Relaxed structures from a DFT study of RuF adsorbed on Ru(0001) precovered with 3.9 O per nm²

They can include metastable forms and reference structures, such as a clean host or a free molecule. Learned potentials proposed many of the starting structures, and made any amorphous part.

A slab (FO4Ru65), relaxed in rev-vdW-DF2 with the first 32 atoms held:
70
Lattice="10.8425 0 0 -5.4212 9.3898 0 0 0 22.5" pbc="T T F"
Ru 0 1.565 6
Ru 2.711 1.565 6
Ru 5.421 1.565 6
Ru 8.132 1.565 6
Ru -1.355 3.912 6
Ru 1.355 3.912 6
Ru 4.066 3.912 6
Ru 6.777 3.912 6
Ru -2.711 6.26 6
Ru 0 6.26 6
Ru 2.711 6.26 6
Ru 5.421 6.26 6
Ru -4.066 8.607 6
Ru -1.355 8.607 6
Ru 1.355 8.607 6
Ru 4.066 8.607 6
Ru 1.355 0.783 8.138
Ru 4.066 0.783 8.138
Ru 6.777 0.783 8.138
Ru 9.487 0.783 8.138
Ru 0 3.13 8.138
Ru 2.711 3.13 8.138
Ru 5.421 3.13 8.138
Ru 8.132 3.13 8.138
Ru -1.355 5.477 8.138
Ru 1.355 5.477 8.138
Ru 4.066 5.477 8.138
Ru 6.777 5.477 8.138
Ru -2.711 7.825 8.138
Ru 0 7.825 8.138
Ru 2.711 7.825 8.138
Ru 5.421 7.825 8.138
Ru 1.361 3.903 10.238
Ru -0.019 1.583 10.291
Ru 2.729 1.579 10.293
Ru 5.413 1.572 10.271
Ru 8.141 1.569 10.27
Ru -1.341 3.899 10.277
Ru 4.058 3.901 10.278
Ru 6.783 3.91 10.265
Ru -2.72 6.279 10.283
Ru 0.021 6.266 10.303
Ru 2.692 6.267 10.302
Ru 5.428 6.276 10.28
Ru -4.063 8.582 10.253
Ru -1.353 8.595 10.253
Ru 1.359 8.585 10.301
Ru 4.077 8.598 10.253
Ru 6.775 0.817 12.316
Ru -1.391 5.48 12.322
Ru 4.102 5.481 12.322
Ru 1.353 0.806 12.364
Ru 4.088 0.864 12.381
Ru 9.464 0.863 12.381
Ru -0.055 3.078 12.388
Ru 2.774 3.071 12.391
Ru 5.33 3.097 12.382
Ru 8.23 3.091 12.382
Ru 6.775 5.528 12.367
Ru 1.355 5.564 12.404
Ru -2.73 7.792 12.438
Ru 0.089 7.777 12.401
Ru 2.631 7.781 12.398
Ru 5.446 7.785 12.439
O 1.362 3.916 13.536
O -1.244 8.637 13.563
O 3.969 8.639 13.564
O -4.062 8.696 13.647
Ru 6.787 3.909 14.122
F 6.796 3.91 15.988

A slab (FO4Ru65), relaxed in rev-vdW-DF2 with the first 32 atoms held:
70
Lattice="10.8425 0 0 -5.4212 9.3898 0 0 0 22.5" pbc="T T F"
Ru 0 1.565 6
Ru 2.711 1.565 6
Ru 5.421 1.565 6
Ru 8.132 1.565 6
Ru -1.355 3.912 6
Ru 1.355 3.912 6
Ru 4.066 3.912 6
Ru 6.777 3.912 6
Ru -2.711 6.26 6
Ru 0 6.26 6
Ru 2.711 6.26 6
Ru 5.421 6.26 6
Ru -4.066 8.607 6
Ru -1.355 8.607 6
Ru 1.355 8.607 6
Ru 4.066 8.607 6
Ru 1.355 0.783 8.138
Ru 4.066 0.783 8.138
Ru 6.777 0.783 8.138
Ru 9.487 0.783 8.138
Ru 0 3.13 8.138
Ru 2.711 3.13 8.138
Ru 5.421 3.13 8.138
Ru 8.132 3.13 8.138
Ru -1.355 5.477 8.138
Ru 1.355 5.477 8.138
Ru 4.066 5.477 8.138
Ru 6.777 5.477 8.138
Ru -2.711 7.825 8.138
Ru 0 7.825 8.138
Ru 2.711 7.825 8.138
Ru 5.421 7.825 8.138
Ru 2.724 1.573 10.243
Ru 4.072 8.604 10.233
Ru -0.013 1.558 10.296
Ru 5.409 1.561 10.263
Ru 8.147 1.56 10.282
Ru -1.358 3.922 10.286
Ru 1.371 3.918 10.265
Ru 4.057 3.903 10.281
Ru 6.783 3.908 10.259
Ru -2.709 6.25 10.262
Ru 0.013 6.255 10.26
Ru 2.695 6.262 10.316
Ru 5.422 6.266 10.279
Ru -4.08 8.602 10.274
Ru -1.338 8.612 10.294
Ru 1.358 8.595 10.294
Ru 6.718 0.779 12.332
Ru 4.07 5.444 12.335
Ru -2.772 7.799 12.31
Ru 1.346 0.742 12.361
Ru 4.141 0.736 12.395
Ru 9.5 0.859 12.393
Ru -0.068 3.085 12.395
Ru 5.377 3.106 12.36
Ru 8.215 3.078 12.383
Ru 2.733 3.164 12.437
Ru -1.436 5.476 12.401
Ru 1.396 5.494 12.444
Ru 6.769 5.573 12.374
Ru 2.673 7.798 12.388
Ru 5.488 7.798 12.384
Ru 0.004 7.912 12.392
O 4.07 8.609 13.544
O 2.744 1.471 13.572
O 1.267 3.865 13.633
O -0.067 6.335 13.573
Ru 6.77 3.917 14.119
F 6.802 3.87 15.982

A slab (FO4Ru65), relaxed in rev-vdW-DF2 with the first 32 atoms held:
70
Lattice="10.8425 0 0 -5.4212 9.3898 0 0 0 22.5" pbc="T T F"
Ru 0 1.565 6
Ru 2.711 1.565 6
Ru 5.421 1.565 6
Ru 8.132 1.565 6
Ru -1.355 3.912 6
Ru 1.355 3.912 6
Ru 4.066 3.912 6
Ru 6.777 3.912 6
Ru -2.711 6.26 6
Ru 0 6.26 6
Ru 2.711 6.26 6
Ru 5.421 6.26 6
Ru -4.066 8.607 6
Ru -1.355 8.607 6
Ru 1.355 8.607 6
Ru 4.066 8.607 6
Ru 1.355 0.783 8.138
Ru 4.066 0.783 8.138
Ru 6.777 0.783 8.138
Ru 9.487 0.783 8.138
Ru 0 3.13 8.138
Ru 2.711 3.13 8.138
Ru 5.421 3.13 8.138
Ru 8.132 3.13 8.138
Ru -1.355 5.477 8.138
Ru 1.355 5.477 8.138
Ru 4.066 5.477 8.138
Ru 6.777 5.477 8.138
Ru -2.711 7.825 8.138
Ru 0 7.825 8.138
Ru 2.711 7.825 8.138
Ru 5.421 7.825 8.138
Ru 0.007 1.557 10.238
Ru 2.716 6.262 10.239
Ru -1.371 8.607 10.25
Ru 2.721 1.536 10.297
Ru 8.145 1.548 10.275
Ru 5.411 1.562 10.283
Ru -1.338 3.905 10.301
Ru 1.342 3.916 10.305
Ru 4.068 3.927 10.268
Ru 6.766 3.924 10.267
Ru 0.006 6.236 10.309
Ru 5.417 6.23 10.277
Ru -2.713 6.267 10.252
Ru -4.035 8.611 10.292
Ru 1.371 8.595 10.281
Ru 4.041 8.617 10.285
Ru 2.756 3.099 12.321
Ru 8.093 3.106 12.32
Ru 5.443 7.821 12.297
Ru 6.887 0.748 12.389
Ru 9.437 0.725 12.388
Ru 1.398 0.753 12.379
Ru 4.008 0.783 12.447
Ru 0.011 3.21 12.405
Ru 5.424 3.242 12.373
Ru -1.282 5.394 12.405
Ru 1.278 5.439 12.401
Ru 4.142 5.451 12.389
Ru 6.711 5.456 12.371
Ru 0.027 7.813 12.379
Ru -2.746 7.858 12.441
Ru 2.705 7.898 12.391
O 0.002 1.567 13.547
O 2.707 6.252 13.538
O -2.709 6.147 13.569
O -1.282 8.563 13.65
Ru 5.616 1.755 14.149
F 5.789 1.921 16.003

A slab (FO4Ru65), relaxed in rev-vdW-DF2 with the first 32 atoms held:
70
Lattice="10.8425 0 0 -5.4212 9.3898 0 0 0 22.5" pbc="T T F"
Ru 0 1.565 6
Ru 2.711 1.565 6
Ru 5.421 1.565 6
Ru 8.132 1.565 6
Ru -1.355 3.912 6
Ru 1.355 3.912 6
Ru 4.066 3.912 6
Ru 6.777 3.912 6
Ru -2.711 6.26 6
Ru 0 6.26 6
Ru 2.711 6.26 6
Ru 5.421 6.26 6
Ru -4.066 8.607 6
Ru -1.355 8.607 6
Ru 1.355 8.607 6
Ru 4.066 8.607 6
Ru 1.355 0.783 8.138
Ru 4.066 0.783 8.138
Ru 6.777 0.783 8.138
Ru 9.487 0.783 8.138
Ru 0 3.13 8.138
Ru 2.711 3.13 8.138
Ru 5.421 3.13 8.138
Ru 8.132 3.13 8.138
Ru -1.355 5.477 8.138
Ru 1.355 5.477 8.138
Ru 4.066 5.477 8.138
Ru 6.777 5.477 8.138
Ru -2.711 7.825 8.138
Ru 0 7.825 8.138
Ru 2.711 7.825 8.138
Ru 5.421 7.825 8.138
Ru 6.787 3.916 10.249
Ru -1.345 8.599 10.249
Ru 1.348 8.595 10.241
Ru -0.001 1.573 10.252
Ru 2.712 1.565 10.275
Ru 5.413 1.569 10.294
Ru 8.141 1.578 10.275
Ru -1.36 3.905 10.276
Ru 1.361 3.908 10.259
Ru 4.072 3.913 10.291
Ru -2.731 6.26 10.309
Ru 0 6.272 10.285
Ru 2.712 6.265 10.276
Ru 5.434 6.258 10.252
Ru -4.067 8.591 10.295
Ru 4.077 8.597 10.286
Ru 1.301 0.774 12.325
Ru 9.53 0.809 12.322
Ru -1.343 5.477 12.33
Ru 6.804 0.815 12.368
Ru 4.032 0.865 12.39
Ru -0.093 3.087 12.38
Ru 2.801 3.097 12.383
Ru 5.372 3.052 12.392
Ru 8.173 3.088 12.384
Ru 1.354 5.521 12.355
Ru 3.988 5.484 12.404
Ru 6.809 5.516 12.447
Ru -2.745 7.806 12.382
Ru -0.013 7.778 12.441
Ru 2.717 7.821 12.368
Ru 5.412 7.9 12.39
O 6.776 3.82 13.584
O 5.342 6.325 13.59
O 1.415 8.647 13.596
O -1.449 8.667 13.594
Ru 1.347 3.921 14.121
F 1.398 3.912 15.984

A slab (FO4Ru65), relaxed in rev-vdW-DF2 with the first 32 atoms held:
70
Lattice="10.8425 0 0 -5.4212 9.3898 0 0 0 22.5" pbc="T T F"
Ru 0 1.565 6
Ru 2.711 1.565 6
Ru 5.421 1.565 6
Ru 8.132 1.565 6
Ru -1.355 3.912 6
Ru 1.355 3.912 6
Ru 4.066 3.912 6
Ru 6.777 3.912 6
Ru -2.711 6.26 6
Ru 0 6.26 6
Ru 2.711 6.26 6
Ru 5.421 6.26 6
Ru -4.066 8.607 6
Ru -1.355 8.607 6
Ru 1.355 8.607 6
Ru 4.066 8.607 6
Ru 1.355 0.783 8.138
Ru 4.066 0.783 8.138
Ru 6.777 0.783 8.138
Ru 9.487 0.783 8.138
Ru 0 3.13 8.138
Ru 2.711 3.13 8.138
Ru 5.421 3.13 8.138
Ru 8.132 3.13 8.138
Ru -1.355 5.477 8.138
Ru 1.355 5.477 8.138
Ru 4.066 5.477 8.138
Ru 6.777 5.477 8.138
Ru -2.711 7.825 8.138
Ru 0 7.825 8.138
Ru 2.711 7.825 8.138
Ru 5.421 7.825 8.138
Ru 5.429 1.566 10.226
Ru -1.347 3.904 10.241
Ru 1.346 3.909 10.25
Ru -4.062 8.601 10.244
Ru 2.711 1.549 10.295
Ru 0.015 1.575 10.305
Ru 8.114 1.567 10.268
Ru 4.069 3.892 10.286
Ru 6.773 3.896 10.278
Ru 0.015 6.237 10.3
Ru -2.7 6.274 10.298
Ru 2.705 6.257 10.272
Ru 5.418 6.277 10.273
Ru -1.362 8.604 10.297
Ru 1.348 8.616 10.275
Ru 4.075 8.596 10.267
Ru 9.433 0.786 12.309
Ru 6.738 5.43 12.314
Ru -0.017 7.764 12.337
Ru 1.362 0.809 12.378
Ru 4.045 0.782 12.381
Ru 6.845 0.777 12.388
Ru 0.006 3.084 12.439
Ru 2.709 3.088 12.375
Ru 8.128 3.13 12.362
Ru 5.42 3.203 12.388
Ru 4.168 5.449 12.376
Ru -1.376 5.565 12.398
Ru -2.621 7.794 12.403
Ru 5.348 7.79 12.42
Ru 2.712 7.941 12.361
Ru 1.361 5.502 12.451
O -4.042 8.591 13.546
O 5.436 1.575 13.555
O 1.424 3.87 13.645
O -1.425 3.975 13.594
Ru 2.994 6.493 14.166
F 3.253 6.69 16.001
